Relaxed crystal structures

YWO4Br (P-1), relaxed in r2SCAN+rVV10:
{"group": "P-1", "cell": {"a": 6.892, "b": 7.192, "c": 10.835, "alpha": 103.1, "beta": 108.17, "gamma": 94.32}, "sites": [["Y", "2i", 0.121, 0.3383, 0.2342], ["Y", "2i", 0.1602, 0.1129, 0.7328], ["W", "2i", 0.2265, 0.8142, 0.1318], ["W", "2i", 0.2685, 0.5916, 0.6245], ["O", "2i", 0.0918, 0.0102, 0.1782], ["O", "2i", 0.1361, 0.636, 0.1999], ["O", "2i", 0.1571, 0.7876, 0.7025], ["O", "2i", 0.159, 0.73, 0.9559], ["O", "2i", 0.1576, 0.5058, 0.4461], ["O", "2i", 0.2323, 0.4036, 0.6993], ["O", "2i", 0.4642, 0.3427, 0.3368], ["O", "2i", 0.4964, 0.8828, 0.2054], ["Br", "2i", 0.2393, 0.9971, 0.4786], ["Br", "2i", 0.3182, 0.2848, 0.0219]]}

WO2Cl2 (Pnma), relaxed in r2SCAN+rVV10:
{"group": "Pnma", "cell": {"a": 7.62, "b": 13.989, "c": 3.868}, "sites": [["W", "4c", 0.1595, 0.25, 0.3069], ["O", "4c", 0.3904, 0.25, 0.2574], ["O", "4c", 0.1428, 0.25, 0.7587], ["Cl", "8d", 0.1258, 0.0882, 0.2358]]}

WO2I2 (Pnma), relaxed in r2SCAN+rVV10:
{"group": "Pnma", "cell": {"a": 7.517, "b": 16.921, "c": 3.854}, "sites": [["W", "4c", 0.1251, 0.25, 0.305], ["O", "4c", 0.3751, 0.25, 0.25], ["O", "4c", 0.1251, 0.25, 0.7671], ["I", "8d", 0.1251, 0.0911, 0.2592]]}

WMoO6 (Pmc21), relaxed in r2SCAN+rVV10:
{"group": "Pmc2_1", "cell": {"a": 3.704, "b": 3.834, "c": 13.844}, "sites": [["Mo", "2a", 0, 0.8133, 0.102], ["O", "2b", 0.5, 0.7458, 0.0625], ["O", "2a", 0, 0.2659, 0.0832], ["O", "2a", 0, 0.7797, 0.2218], ["W", "2b", 0.5, 0.6953, 0.8911], ["O", "2a", 0, 0.7487, 0.9278], ["O", "2b", 0.5, 0.2297, 0.9087], ["O", "2b", 0.5, 0.7207, 0.7693]]}

NaVWO6 (Cm), relaxed in r2SCAN+rVV10:
{"group": "Cm", "cell": {"a": 9.382, "b": 3.659, "c": 7.137, "beta": 112.37}, "sites": [["Na", "2a", 0, 0, 0], ["V", "2a", 0.1894, 0, 0.6551], ["W", "2a", 0.8247, 0, 0.3818], ["O", "2a", 0.0237, 0, 0.6917], ["O", "2a", 0.9866, 0, 0.3159], ["O", "2a", 0.323, 0, 0.8786], ["O", "2a", 0.6742, 0, 0.1475], ["O", "2a", 0.3171, 0, 0.457], ["O", "2a", 0.7026, 0, 0.5776]]}

WMoO5Cl2 (P-1), relaxed in r2SCAN+rVV10:
{"group": "P-1", "cell": {"a": 7.46, "b": 3.902, "c": 21.459, "alpha": 94.5, "beta": 90.01, "gamma": 90}, "sites": [["Mo", "2i", 0.125, 0.1041, 0.0667], ["Mo", "2i", 0.625, 0.1041, 0.0667], ["O", "2i", 0.375, 0.0213, 0.0429], ["O", "2i", 0.875, 0.0213, 0.0429], ["O", "2i", 0.125, 0.5447, 0.0566], ["O", "2i", 0.625, 0.5447, 0.0566], ["O", "2i", 0.1251, 0.0946, 0.1442], ["O", "2i", 0.6251, 0.0946, 0.1442], ["W", "2i", 0.3996, 0.751, 0.3359], ["W", "2i", 0.8996, 0.6072, 0.3359], ["O", "2i", 0.6376, 0.6865, 0.3359], ["O", "2i", 0.1376, 0.6718, 0.3359], ["O", "2i", 0.3897, 0.1964, 0.3359], ["O", "2i", 0.8897, 0.1619, 0.3359], ["Cl", "2i", 0.3752, 0.6316, 0.2297], ["Cl", "2i", 0.8751, 0.6355, 0.2297], ["Cl", "2i", 0.3755, 0.7239, 0.4421], ["Cl", "2i", 0.8755, 0.7261, 0.4421]]}

NbWO5Cl (P21), relaxed in r2SCAN+rVV10:
{"group": "P2_1", "cell": {"a": 3.924, "b": 3.823, "c": 17.212, "beta": 96.27}, "sites": [["Nb", "2a", 0.099, 0.25, 0.0783], ["O", "2a", 0.0284, 0.7498, 0.0485], ["O", "2a", 0.5534, 0.2476, 0.0769], ["O", "2a", 0.097, 0.2624, 0.1884], ["W", "2a", 0.0728, 0.3251, 0.2967], ["O", "2a", 0.1219, 0.7865, 0.2958], ["O", "2a", 0.6278, 0.2946, 0.2964], ["Cl", "2a", 0.2159, 0.2579, 0.4286]]}

WO2Cl2 (Fmm2), no spin, relaxed in r2SCAN+rVV10:
{"group": "Fmm2", "cell": {"a": 13.963, "b": 5.42, "c": 5.451}, "sites": [["W", "4a", 0, 0, 0.06], ["O", "8c", 0, 0.2483, 0.2684], ["Cl", "8d", 0.1619, 0, -0.0116]]}

W2Mo2O11Cl2 (C2), relaxed in r2SCAN+rVV10:
{"group": "C2", "cell": {"a": 36.107, "b": 3.75, "c": 3.898, "beta": 90.9}, "sites": [["O", "2a", 0, 0, 0], ["W", "4c", 0.0517, 0.0375, 0.0774], ["O", "4c", 0.0515, 0.514, 0.0199], ["O", "4c", 0.0514, 0.0173, 0.5251], ["Cl", "4c", 0.1146, -0.0059, 0.0133], ["O", "4c", 0.1648, 0.4933, 0.5191], ["Mo", "4c", 0.2107, 0.4932, 0.5688], ["O", "4c", 0.2246, -0.0068, 0.4999], ["O", "4c", 0.2167, 0.4932, 0.0151]]}

Ti2WO7 (P21/m), relaxed in r2SCAN+rVV10:
{"group": "P2_1/m", "cell": {"a": 3.827, "b": 3.726, "c": 16.502, "beta": 97.41}, "sites": [["Ti", "2e", 0.0425, 0.25, 0.0746], ["O", "2e", 0.0275, 0.75, 0.0483], ["O", "2e", 0.5548, 0.25, 0.0975], ["Ti", "2e", 0.6262, 0.25, 0.2155], ["O", "2e", 0.1071, 0.25, 0.1935], ["O", "2e", 0.628, 0.75, 0.2419], ["W", "2e", 0.6496, 0.75, 0.3791], ["O", "2e", 0.6823, 0.25, 0.3465], ["O", "2e", 0.1772, 0.75, 0.3659], ["O", "2e", 0.7412, 0.75, 0.4821]]}

Ti3W2O11Cl2 (P21), relaxed in r2SCAN+rVV10:
{"group": "P2_1", "cell": {"a": 3.757, "b": 3.829, "c": 35.867, "beta": 93.01}, "sites": [["Ti", "2a", 0.0163, 0.25, 0.0326], ["O", "2a", 0.0111, 0.7501, 0.0222], ["O", "2a", 0.522, 0.2501, 0.0439], ["Ti", "2a", 0.5503, 0.2511, 0.0998], ["O", "2a", 0.0442, 0.2507, 0.0883], ["O", "2a", 0.5546, 0.7507, 0.1101], ["Ti", "2a", 0.5804, 0.7565, 0.164], ["O", "2a", 0.5777, 0.2496, 0.1541], ["O", "2a", 0.0883, 0.7444, 0.1756], ["W", "2a", 0.1193, 0.6904, 0.2382], ["O", "2a", 0.6121, 0.7377, 0.2237], ["O", "2a", 0.1164, 0.2236, 0.2324], ["O", "2a", 0.143, 0.7247, 0.2852], ["Cl", "2a", 0.669, 0.2233, 0.3382], ["W", "2a", 0.7542, 0.2917, 0.4017], ["O", "2a", 0.2254, 0.243, 0.4017], ["O", "2a", 0.7264, 0.7489, 0.4017], ["Cl", "2a", 0.7333, 0.2242, 0.4652]]}

Ti3W2O11Cl2 (P1), relaxed in r2SCAN+rVV10:
{"group": "P1", "cell": {"a": 5.342, "b": 5.342, "c": 35.973, "alpha": 92.08, "beta": 92.08, "gamma": 91.09}, "sites": [["Ti", "1a", 0, 0, 0], ["Ti", "1a", 0.0302, 0.5355, 0.1319], ["Ti", "1a", 0.0635, 0.0683, 0.2646], ["Ti", "1a", 0.2637, 0.7683, 0.0645], ["Ti", "1a", 0.2965, 0.3018, 0.1972], ["Ti", "1a", 0.3319, 0.8321, 0.3291], ["Ti", "1a", 0.5, 0.5, 0], ["Ti", "1a", 0.5302, 0.0355, 0.1319], ["Ti", "1a", 0.5636, 0.5683, 0.2646], ["Ti", "1a", 0.7638, 0.2684, 0.0645], ["Ti", "1a", 0.7965, 0.8018, 0.1972], ["Ti", "1a", 0.8318, 0.3322, 0.3291], ["W", "1a", 0.0704, 0.6307, 0.4036], ["W", "1a", 0.1266, 0.0883, 0.5668], ["W", "1a", 0.2015, 0.2614, 0.9255], ["W", "1a", 0.2416, 0.6918, 0.7623], ["W", "1a", 0.5708, 0.1305, 0.4036], ["W", "1a", 0.6403, 0.5906, 0.5668], ["W", "1a", 0.7017, 0.761, 0.9255], ["W", "1a", 0.7441, 0.2055, 0.7623], ["O", "1a", 0.011, 0.0158, 0.0539], ["O", "1a", 0.0166, 0.5214, 0.0762], ["O", "1a", 0.0439, 0.5491, 0.1866], ["O", "1a", 0.0495, 0.0546, 0.2088], ["O", "1a", 0.0761, 0.0821, 0.319], ["O", "1a", 0.08, 0.59, 0.3409], ["O", "1a", 0.0956, 0.6269, 0.4504], ["O", "1a", 0.2049, 0.2363, 0.8786], ["O", "1a", 0.2422, 0.2518, 0.9882], ["O", "1a", 0.2492, 0.7548, 0.0101], ["O", "1a", 0.2774, 0.7826, 0.1203], ["O", "1a", 0.2829, 0.2881, 0.1425], ["O", "1a", 0.3105, 0.3155, 0.2529], ["O", "1a", 0.3161, 0.8211, 0.2752], ["O", "1a", 0.3291, 0.8341, 0.5669], ["O", "1a", 0.3339, 0.3635, 0.3978], ["O", "1a", 0.3399, 0.854, 0.3889], ["O", "1a", 0.4098, 0.4122, 0.7622], ["O", "1a", 0.4226, 0.3359, 0.5668], ["O", "1a", 0.4685, 0.9978, 0.9312], ["O", "1a", 0.4775, 0.4926, 0.9403], ["O", "1a", 0.4964, 0.9095, 0.7622], ["O", "1a", 0.511, 0.5158, 0.0539], ["O", "1a", 0.5165, 0.0214, 0.0762], ["O", "1a", 0.5439, 0.0491, 0.1866], ["O", "1a", 0.5494, 0.5547, 0.2088], ["O", "1a", 0.577, 0.5828, 0.319], ["O", "1a", 0.5789, 0.0909, 0.3409], ["O", "1a", 0.6001, 0.1262, 0.4504], ["O", "1a", 0.7064, 0.7316, 0.8787], ["O", "1a", 0.7411, 0.7531, 0.9882], ["O", "1a", 0.7501, 0.2558, 0.0101], ["O", "1a", 0.7774, 0.2825, 0.1203], ["O", "1a", 0.7829, 0.7881, 0.1425], ["O", "1a", 0.8105, 0.8155, 0.2529], ["O", "1a", 0.8161, 0.3211, 0.2752], ["O", "1a", 0.8336, 0.9231, 0.5669], ["O", "1a", 0.8347, 0.8643, 0.3974], ["O", "1a", 0.839, 0.3548, 0.3888], ["O", "1a", 0.9092, 0.4985, 0.7623], ["O", "1a", 0.9199, 0.4225, 0.5668], ["O", "1a", 0.968, 0.4972, 0.9317], ["O", "1a", 0.9781, 0.9921, 0.9402], ["O", "1a", 0.9983, 0.003, 0.7624], ["Cl", "1a", 0.1171, 0.1414, 0.5038], ["Cl", "1a", 0.1487, 0.1733, 0.6299], ["Cl", "1a", 0.1593, 0.6962, 0.6993], ["Cl", "1a", 0.1916, 0.7275, 0.8253], ["Cl", "1a", 0.6044, 0.6418, 0.5039], ["Cl", "1a", 0.6361, 0.6713, 0.6299], ["Cl", "1a", 0.661, 0.1835, 0.6992], ["Cl", "1a", 0.6897, 0.2147, 0.8253]]}

Ti3W2O11Cl2 (P21), relaxed in r2SCAN:
{"group": "P2_1", "cell": {"a": 3.763, "b": 3.837, "c": 37.152, "beta": 92.93}, "sites": [["Ti", "2a", 0.0159, 0.25, 0.0315], ["O", "2a", 0.0107, 0.7502, 0.0213], ["O", "2a", 0.5215, 0.2501, 0.0427], ["Ti", "2a", 0.5504, 0.2511, 0.0967], ["O", "2a", 0.0428, 0.2506, 0.0854], ["O", "2a", 0.5506, 0.7506, 0.1069], ["Ti", "2a", 0.57, 0.7566, 0.159], ["O", "2a", 0.5779, 0.2496, 0.1492], ["O", "2a", 0.0881, 0.7449, 0.1703], ["W", "2a", 0.1167, 0.6905, 0.2309], ["O", "2a", 0.6099, 0.7378, 0.2169], ["O", "2a", 0.1141, 0.2249, 0.2254], ["O", "2a", 0.1396, 0.7252, 0.2763], ["Cl", "2a", 0.6696, 0.2224, 0.3398], ["W", "2a", 0.7539, 0.2905, 0.4012], ["O", "2a", 0.2243, 0.2419, 0.4012], ["O", "2a", 0.7259, 0.7465, 0.4012], ["Cl", "2a", 0.7319, 0.2228, 0.4626]]}

Ti3W2O11Cl2 (P1), relaxed in r2SCAN+rVV10:
{"group": "P1", "cell": {"a": 3.806, "b": 3.835, "c": 17.719, "alpha": 89.71, "beta": 95.91, "gamma": 89.96}, "sites": [["Cl", "1a", 0, 0, 0], ["W", "1a", 0.0753, 0.0632, 0.1259], ["O", "1a", 0.0709, 0.5226, 0.1254], ["O", "1a", 0.5755, 0.0221, 0.1393], ["O", "1a", 0.1192, -0.0127, 0.2352], ["Ti", "1a", 0.6364, 0.9508, 0.2719], ["O", "1a", 0.6421, 0.4829, 0.2768], ["O", "1a", 0.6965, -0.0232, 0.3735], ["Ti", "1a", 0.7365, 0.4724, 0.4067], ["O", "1a", 0.2152, 0.4846, 0.4119], ["O", "1a", 0.7646, 0.489, 0.5088], ["Ti", "1a", 0.2796, 0.5449, 0.5395], ["O", "1a", 0.2791, -0.0103, 0.535], ["O", "1a", 0.3168, 0.4865, 0.6458], ["W", "1a", 0.3139, 0.4293, 0.7479], ["O", "1a", 0.8514, 0.4701, 0.7522], ["O", "1a", 0.3516, 0.9685, 0.7526], ["Cl", "1a", 0.4378, 0.4891, 0.8824]]}

Ti3W2O11Cl2 (P-1), relaxed in r2SCAN+rVV10:
{"group": "P-1", "cell": {"a": 7.501, "b": 3.833, "c": 35.89, "alpha": 90.32, "beta": 93, "gamma": 90}, "sites": [["Ti", "2i", 0.0081, 0.2516, 0.0325], ["Ti", "2i", 0.5081, 0.2516, 0.0325], ["Ti", "2i", 0.275, 0.2563, 0.0998], ["Ti", "2i", 0.775, 0.2563, 0.0998], ["Ti", "2i", 0.2911, 0.7652, 0.164], ["Ti", "2i", 0.7911, 0.7652, 0.164], ["W", "2i", 0.0597, 0.7017, 0.2382], ["W", "2i", 0.5597, 0.7017, 0.2382], ["W", "2i", 0.3777, 0.3069, 0.4017], ["W", "2i", 0.8777, 0.183, 0.4017], ["O", "2i", 0.0055, 0.7512, 0.0221], ["O", "2i", 0.5055, 0.7512, 0.0221], ["O", "2i", 0.261, 0.2523, 0.044], ["O", "2i", 0.761, 0.2523, 0.044], ["O", "2i", 0.0221, 0.2552, 0.0883], ["O", "2i", 0.5221, 0.2552, 0.0883], ["O", "2i", 0.2776, 0.7563, 0.1102], ["O", "2i", 0.7776, 0.7563, 0.1102], ["O", "2i", 0.2886, 0.2575, 0.1541], ["O", "2i", 0.7886, 0.2575, 0.1541], ["O", "2i", 0.044, 0.7533, 0.1756], ["O", "2i", 0.544, 0.7533, 0.1756], ["O", "2i", 0.306, 0.7492, 0.2237], ["O", "2i", 0.806, 0.7492, 0.2237], ["O", "2i", 0.0582, 0.2353, 0.2325], ["O", "2i", 0.5582, 0.2353, 0.2325], ["O", "2i", 0.0715, 0.739, 0.2852], ["O", "2i", 0.5715, 0.7389, 0.2852], ["O", "2i", 0.6134, 0.252, 0.4017], ["O", "2i", 0.1134, 0.2378, 0.4017], ["O", "2i", 0.3638, 0.7625, 0.4017], ["O", "2i", 0.8638, 0.7273, 0.4017], ["Cl", "2i", 0.3346, 0.2384, 0.3382], ["Cl", "2i", 0.8346, 0.2444, 0.3382], ["Cl", "2i", 0.3667, 0.2459, 0.4652], ["Cl", "2i", 0.8667, 0.2506, 0.4652]]}
